Relaxed structures: I4/mmm SnF4(001) on P42/mnm MgF2(100)

5 cells of SnF4(001) on 6 of MgF2(100), with [2-10] along [001]; the film is strained by +0.9% and −0.1% in the plane and +0.1% along its normal. The learned potential PET-MAD placed the film on the substrate, for up to three pairs of terminations. DFT then relaxed up to 6 Å on each side of the interface, with the rest of the substrate held and the rest of the film rigid, and the same atoms of each slab alone.

The interface (196 F, 48 Mg and 25 Sn atoms), relaxed in r2SCAN+rVV10:
269
Lattice="9.08 0 0 0 9.1727 0 0 0 51.2" pbc="T T F"
F -0.001 1.638 6.641
F 3.026 1.638 6.641
F 6.052 1.638 6.641
F -0.001 6.224 6.641
F 3.026 6.224 6.641
F 6.052 6.224 6.641
Mg 1.513 2.237 7.624
Mg 4.539 2.237 7.624
Mg 7.566 2.237 7.624
Mg 1.513 6.823 7.624
Mg 4.539 6.823 7.624
Mg 7.566 6.823 7.624
F 0 3.308 8.47
F 3.026 3.308 8.47
F 6.053 3.308 8.47
F 0 7.894 8.47
F 3.026 7.894 8.47
F 6.053 7.894 8.47
F 1.513 0.953 9.083
F 4.539 0.953 9.083
F 7.566 0.953 9.083
F 1.513 5.539 9.083
F 4.539 5.539 9.083
F 7.566 5.539 9.083
Mg -0.001 0.003 9.961
Mg 3.026 0.003 9.961
Mg 6.053 0.003 9.961
Mg -0.001 4.589 9.961
Mg 3.026 4.589 9.961
Mg 6.053 4.589 9.961
F 1.513 3.659 10.85
F 4.54 3.659 10.85
F 7.566 3.659 10.85
F 1.513 8.246 10.85
F 4.54 8.246 10.85
F 7.566 8.246 10.85
F 0 1.375 11.371
F 3.027 1.375 11.371
F 6.053 1.375 11.371
F 0 5.961 11.371
F 3.027 5.961 11.371
F 6.053 5.961 11.371
Mg 1.513 2.293 12.271
Mg 4.54 2.293 12.271
Mg 7.567 2.293 12.271
Mg 1.513 6.88 12.271
Mg 4.54 6.88 12.271
Mg 7.567 6.88 12.271
F 0 3.198 13.176
F 3.027 3.198 13.176
F 6.053 3.198 13.176
F 0 7.784 13.176
F 3.027 7.784 13.176
F 6.053 7.784 13.176
F 1.513 0.905 13.66
F 4.54 0.905 13.66
F 7.567 0.905 13.66
F 1.513 5.491 13.66
F 4.54 5.491 13.66
F 7.567 5.491 13.66
Mg 0 0 14.564
Mg 3.027 0 14.564
Mg 6.053 0 14.564
Mg 0 4.586 14.564
Mg 3.027 4.586 14.564
Mg 6.053 4.586 14.564
F 1.513 3.682 15.469
F 4.54 3.682 15.469
F 7.567 3.682 15.469
F 1.513 8.268 15.469
F 4.54 8.268 15.469
F 7.567 8.268 15.469
F 0 1.388 15.953
F 3.027 1.388 15.953
F 6.053 1.388 15.953
F 0 5.975 15.953
F 3.027 5.975 15.953
F 6.053 5.975 15.953
Mg 1.513 2.293 16.858
Mg 4.54 2.293 16.858
Mg 7.567 2.293 16.858
Mg 1.513 6.88 16.858
Mg 4.54 6.88 16.858
Mg 7.567 6.88 16.858
F 0 3.198 17.762
F 3.027 3.198 17.762
F 6.053 3.198 17.762
F 0 7.784 17.762
F 3.027 7.784 17.762
F 6.053 7.784 17.762
F 1.513 0.905 18.246
F 4.54 0.905 18.246
F 7.567 0.905 18.246
F 1.513 5.491 18.246
F 4.54 5.491 18.246
F 7.567 5.491 18.246
Mg 0 0 19.151
Mg 3.027 0 19.151
Mg 6.053 0 19.151
Mg 0 4.586 19.151
Mg 3.027 4.586 19.151
Mg 6.053 4.586 19.151
F 1.507 3.679 20.066
F 4.54 3.683 20.068
F 7.58 3.682 20.06
F 1.512 8.259 20.058
F 4.543 8.268 20.066
F 7.573 8.256 20.056
F 6.053 1.409 20.53
F 0.022 1.378 20.581
F 3.04 1.386 20.558
F 3.034 5.968 20.552
F 6.065 5.971 20.555
F 9.078 5.952 20.575
Mg 7.557 2.307 21.443
Mg 1.547 2.299 21.461
Mg 4.553 2.308 21.492
Mg 1.51 6.86 21.457
Mg 4.558 6.894 21.471
Mg 7.581 6.876 21.481
F 2.993 7.77 22.349
F 0.017 3.145 22.437
F 3.02 3.228 22.37
F 6.078 3.233 22.368
F 0.024 7.834 22.364
F 6.106 7.792 22.365
F 7.531 0.886 22.791
F 1.628 0.941 22.918
F 4.586 0.924 22.866
F 1.527 5.463 22.883
F 4.513 5.544 22.871
F 7.553 5.471 22.897
Mg 0.01 0.211 23.659
Mg 0.021 4.575 23.773
Mg 3.062 4.587 23.807
Mg 5.983 4.596 23.806
Mg 3.13 9.079 23.755
Mg 6.083 9.132 23.824
F 4.619 8.17 24.529
F 4.516 3.719 24.676
F 7.567 3.711 24.733
F 1.295 8.265 24.703
F 7.818 8.3 24.772
F 1.568 3.682 24.874
F 6.4 1.46 25.091
F 9.03 6.009 25.081
F 8.96 1.548 25.216
F 5.828 5.967 25.268
F 3.235 0.925 25.367
F 2.638 5.689 25.48
Sn 0.122 7.596 26.246
Sn 7.552 2.425 26.378
F 0.072 3.69 26.833
Sn 2.001 4.364 26.896
F 6.46 4.091 26.985
F 7.489 6.78 27.116
F 4.654 7.78 27.137
F 1.978 8.549 27.091
F 5.321 1.368 27.207
F 2.664 2.448 27.151
Sn 5.635 5.99 27.212
F 8.558 9.112 27.186
Sn 3.595 0.537 27.259
F 3.972 4.886 27.306
F 1.008 6.204 27.352
F 7.623 2.048 28.217
F 1.878 4.265 28.794
F 3.614 0.423 29.146
F 1.045 1.297 29.125
F 4.716 3.148 29.131
F 8.28 5.024 29.128
F 5.686 5.974 29.095
F 2.883 6.859 29.122
F 6.529 8.657 29.127
F 8.321 0.417 31.005
Sn 1.058 1.333 31.006
F 5.597 1.333 31.006
F 2.873 2.251 31.005
F 0.149 3.167 31.006
Sn 4.69 3.167 31.006
F 6.505 4.086 31.005
F 3.781 5.002 31.006
Sn 8.322 5.002 31.006
F 1.057 5.92 31.005
Sn 2.874 6.837 31.006
F 7.413 6.836 31.006
F 4.689 7.755 31.005
F 1.965 8.671 31.006
Sn 6.506 8.671 31.006
F 3.781 0.417 32.914
F 1.058 1.333 32.905
F 7.413 2.251 32.914
F 4.69 3.167 32.905
F 1.965 4.086 32.914
F 8.322 5.002 32.905
F 5.597 5.92 32.914
F 2.874 6.836 32.905
F 0.149 7.755 32.914
F 6.506 8.671 32.905
Sn 3.782 0.416 34.814
F 8.321 0.415 34.813
F 5.597 1.334 34.813
F 2.873 2.25 34.813
Sn 7.414 2.25 34.814
F 0.149 3.168 34.813
Sn 1.966 4.085 34.814
F 6.505 4.085 34.813
F 3.781 5.003 34.813
F 1.057 5.919 34.813
Sn 5.598 5.919 34.814
F 7.413 6.837 34.813
Sn 0.15 7.754 34.814
F 4.689 7.754 34.813
F 1.965 8.672 34.813
F 3.782 0.415 36.712
F 1.057 1.334 36.722
F 7.414 2.25 36.712
F 4.689 3.168 36.722
F 1.966 4.085 36.712
F 8.321 5.003 36.722
F 5.598 5.919 36.712
F 2.873 6.838 36.722
F 0.15 7.754 36.712
F 6.505 8.672 36.722
F 8.321 0.417 38.621
Sn 1.058 1.333 38.621
F 5.597 1.333 38.621
F 2.873 2.251 38.621
F 0.149 3.167 38.621
Sn 4.69 3.167 38.621
F 6.505 4.086 38.621
F 3.781 5.002 38.621
Sn 8.322 5.002 38.621
F 1.057 5.92 38.621
Sn 2.874 6.837 38.621
F 7.413 6.836 38.621
F 4.689 7.755 38.621
F 1.965 8.671 38.621
Sn 6.506 8.671 38.621
F 1.056 1.333 40.512
F 4.688 3.168 40.512
F 8.32 5.002 40.512
F 2.872 6.837 40.512
F 6.504 8.672 40.512
F 3.78 0.414 40.649
F 7.412 2.249 40.649
F 1.964 4.083 40.649
F 5.596 5.918 40.649
F 0.148 7.753 40.649
Sn 3.782 0.406 42.539
F 5.598 1.324 42.55
Sn 7.414 2.241 42.539
F 0.15 3.159 42.55
Sn 1.966 4.075 42.539
F 3.782 4.993 42.55
Sn 5.598 5.91 42.539
F 7.414 6.827 42.55
Sn 0.15 7.744 42.539
F 1.966 8.662 42.55
F 8.323 0.408 42.554
F 2.875 2.243 42.554
F 6.507 4.077 42.554
F 1.059 5.912 42.554
F 4.691 7.746 42.554
F 3.773 0.408 44.415
F 7.405 2.243 44.415
F 1.957 4.077 44.415
F 5.589 5.912 44.415
F 0.141 7.747 44.415

The strained slab of I4/mmm SnF4(001) alone (100 F and 25 Sn atoms), relaxed in r2SCAN+rVV10:
125
Lattice="9.08 0 0 0 9.1727 0 0 0 33.6" pbc="T T F"
F 3.885 0.534 7.245
F 7.516 2.368 7.246
F 2.067 4.204 7.247
F 5.7 6.037 7.246
F 0.253 7.872 7.247
Sn 3.884 0.534 9.116
F 8.425 0.534 9.098
F 5.701 1.451 9.098
F 2.977 2.369 9.098
Sn 7.517 2.369 9.117
F 0.253 3.286 9.1
Sn 2.068 4.204 9.118
F 6.608 4.203 9.097
F 3.885 5.12 9.101
F 1.161 6.038 9.098
Sn 5.701 6.038 9.117
F 7.517 6.955 9.1
Sn 0.253 7.872 9.117
F 4.793 7.873 9.095
F 2.069 8.789 9.099
F 3.883 0.538 11.004
F 7.517 2.371 11.005
F 2.069 4.207 11.006
F 5.7 6.039 11.005
F 0.252 7.875 11.005
F 1.162 1.455 11.105
F 4.793 3.291 11.105
F 8.427 5.125 11.105
F 2.978 6.959 11.105
F 6.611 8.794 11.105
F 8.426 0.54 12.993
Sn 1.163 1.456 12.993
F 5.702 1.456 12.993
F 2.978 2.374 12.993
F 0.254 3.29 12.993
Sn 4.795 3.29 12.993
F 6.61 4.209 12.993
F 3.886 5.125 12.993
Sn 8.427 5.125 12.993
F 1.162 6.043 12.993
Sn 2.979 6.96 12.993
F 7.518 6.959 12.993
F 4.794 7.878 12.993
F 2.07 8.794 12.993
Sn 6.611 8.794 12.993
F 3.885 0.54 14.901
F 1.163 1.456 14.892
F 7.517 2.374 14.901
F 4.795 3.29 14.892
F 2.069 4.209 14.901
F 8.427 5.125 14.892
F 5.701 6.043 14.901
F 2.979 6.959 14.892
F 0.253 7.878 14.901
F 6.611 8.794 14.892
Sn 3.887 0.539 16.801
F 8.426 0.538 16.8
F 5.702 1.457 16.8
F 2.978 2.373 16.8
Sn 7.519 2.373 16.801
F 0.254 3.291 16.8
Sn 2.071 4.208 16.801
F 6.61 4.207 16.8
F 3.886 5.126 16.8
F 1.162 6.042 16.8
Sn 5.703 6.042 16.801
F 7.518 6.96 16.8
Sn 0.255 7.877 16.801
F 4.794 7.877 16.8
F 2.07 8.795 16.8
F 3.887 0.538 18.7
F 1.161 1.457 18.709
F 7.519 2.373 18.7
F 4.793 3.292 18.709
F 2.071 4.208 18.7
F 8.425 5.126 18.709
F 5.703 6.042 18.7
F 2.977 6.96 18.709
F 0.255 7.877 18.7
F 6.609 8.795 18.709
F 8.426 0.54 20.608
Sn 1.163 1.456 20.608
F 5.702 1.456 20.608
F 2.978 2.374 20.608
F 0.254 3.29 20.608
Sn 4.795 3.29 20.608
F 6.61 4.209 20.608
F 3.886 5.125 20.608
Sn 8.427 5.125 20.608
F 1.162 6.043 20.608
Sn 2.979 6.96 20.608
F 7.518 6.959 20.608
F 4.794 7.878 20.608
F 2.07 8.794 20.608
Sn 6.611 8.794 20.608
F 1.16 1.456 22.499
F 4.792 3.291 22.499
F 8.424 5.125 22.499
F 2.976 6.96 22.499
F 6.608 8.795 22.499
F 3.884 0.537 22.637
F 7.516 2.372 22.637
F 2.068 4.206 22.637
F 5.7 6.041 22.637
F 0.252 7.875 22.637
Sn 3.887 0.529 24.526
F 8.428 0.531 24.541
F 5.702 1.447 24.537
F 2.98 2.366 24.541
Sn 7.519 2.364 24.526
F 0.255 3.281 24.537
Sn 2.071 4.198 24.526
F 6.612 4.2 24.541
F 3.886 5.116 24.537
F 1.164 6.035 24.541
Sn 5.703 6.033 24.526
F 7.519 6.95 24.537
Sn 0.255 7.867 24.526
F 4.796 7.869 24.541
F 2.071 8.785 24.537
F 3.878 0.531 26.402
F 7.51 2.366 26.402
F 2.062 4.2 26.402
F 5.694 6.035 26.402
F 0.246 7.87 26.402
